Relaxed point defects in La7Pt20B8 (I4/mmm)

Each is one defect in a periodic cell, named by the atoms that it adds and removes. Nearby atoms may have rearranged, and its site needn't be the most stable one. Unless it was free, the lattice is the bulk crystal's, which may come from another functional.

One interstitial C atom (B32CLa28Pt80), relaxed in r2SCAN with the lattice free:
141
Lattice="-8.0542 8.0542 0.0003 -16.1103 8.0524 0.0005 -2.0143 2.0143 36.1099" pbc="T T T"
B -20.117 12.098 1.46
B -24.145 16.126 1.591
B -12.062 8.073 1.756
B -16.09 12.099 1.756
Pt -8.035 6.074 2.439
Pt -14.091 8.072 2.439
Pt -10.034 8.073 2.439
Pt -16.09 10.071 2.439
Pt -6.014 4.046 2.505
Pt -12.062 10.095 2.505
Pt -18.112 12.099 2.505
Pt -20.117 14.106 2.505
Pt -24.145 16.126 4.544
Pt -12.063 8.073 4.563
Pt -20.118 12.099 4.552
Pt -16.09 12.101 4.563
La -10.042 6.066 5.157
La -18.097 10.079 5.159
La -14.083 10.08 5.158
La -22.139 14.12 5.158
B -12.063 8.073 6.694
B -20.118 12.099 6.685
B -16.09 12.1 6.694
B -24.145 16.126 6.689
Pt -6.02 4.046 7.654
Pt -8.036 6.059 7.661
Pt -14.076 8.073 7.661
Pt -10.049 8.073 7.661
Pt -16.09 10.087 7.661
Pt -12.063 10.089 7.655
Pt -18.106 12.1 7.655
Pt -20.117 14.111 7.655
Pt -12.062 8.072 9.733
Pt -20.116 12.097 9.737
Pt -16.089 12.099 9.733
Pt -24.143 16.124 9.739
La -10.048 6.058 10.296
La -18.103 10.084 10.296
La -14.075 10.085 10.296
La -22.129 14.11 10.296
B -12.062 8.072 11.856
B -20.118 12.099 11.859
B -16.089 12.099 11.856
B -24.144 16.125 11.86
Pt -6.021 4.044 12.813
Pt -8.034 6.058 12.813
Pt -14.075 8.071 12.814
Pt -10.048 8.072 12.813
Pt -16.089 10.085 12.813
Pt -12.061 10.085 12.813
Pt -18.102 12.098 12.813
Pt -20.116 14.112 12.814
Pt -12.061 8.072 14.899
Pt -20.116 12.098 14.898
Pt -16.089 12.099 14.899
Pt -24.145 16.126 14.899
La -10.049 6.059 15.395
La -18.103 10.084 15.394
La -14.076 10.086 15.395
La -22.132 14.113 15.395
B -12.062 8.071 17.007
B -20.116 12.098 17.007
B -16.088 12.099 17.007
B -24.143 16.124 17.008
Pt -6.02 4.046 18.044
Pt -8.035 6.059 18.045
Pt -14.076 8.072 18.045
Pt -10.047 8.073 18.044
Pt -16.09 10.085 18.045
Pt -12.062 10.085 18.044
Pt -18.102 12.099 18.044
Pt -20.117 14.111 18.045
B -10.049 6.058 19.082
B -18.105 10.086 19.081
B -14.075 10.087 19.082
B -22.131 14.112 19.083
La -12.061 8.072 20.694
La -20.116 12.097 20.694
La -16.089 12.099 20.695
La -24.145 16.126 20.695
Pt -10.048 6.059 21.19
Pt -18.103 10.084 21.191
Pt -14.076 10.085 21.19
Pt -22.131 14.112 21.191
Pt -6.022 4.045 23.276
Pt -8.035 6.059 23.276
Pt -14.076 8.072 23.276
Pt -10.049 8.072 23.276
Pt -16.089 10.086 23.276
Pt -12.062 10.086 23.276
Pt -18.103 12.1 23.276
Pt -20.117 14.113 23.276
B -10.048 6.058 24.233
B -18.104 10.085 24.23
B -14.075 10.085 24.233
B -22.13 14.111 24.231
La -12.062 8.072 25.793
La -20.119 12.1 25.793
La -16.089 12.099 25.793
La -24.145 16.126 25.794
Pt -10.048 6.058 26.356
Pt -18.104 10.085 26.351
Pt -14.075 10.085 26.356
Pt -22.131 14.112 26.353
Pt -6.02 4.046 28.434
Pt -8.031 6.058 28.434
Pt -14.075 8.068 28.435
Pt -10.047 8.071 28.428
Pt -16.088 10.084 28.428
Pt -12.061 10.085 28.428
Pt -18.102 12.098 28.428
Pt -20.118 14.111 28.435
B -10.047 6.058 29.395
B -18.102 10.083 29.4
B -14.075 10.085 29.395
B -22.129 14.11 29.405
La -12.054 8.078 30.931
La -20.109 12.09 30.931
La -16.095 12.091 30.932
La -24.15 16.131 30.931
Pt -10.047 6.057 31.526
Pt -18.102 10.084 31.545
Pt -14.074 10.084 31.526
Pt -22.129 14.11 31.538
Pt -6.02 4.052 33.584
Pt -8.026 6.058 33.584
Pt -14.075 8.063 33.584
Pt -10.047 8.086 33.65
Pt -20.123 14.111 33.584
Pt -16.103 10.084 33.65
Pt -12.046 10.085 33.65
Pt -18.102 12.083 33.65
B -10.047 6.058 34.333
B -14.075 10.084 34.333
B -18.103 10.084 34.498
B -22.131 14.112 34.629
La -12.09 8.045 36.099
La -20.145 12.126 36.099
La -16.062 12.127 36.1
C -22.131 14.112 36.1
La -24.117 16.098 36.101
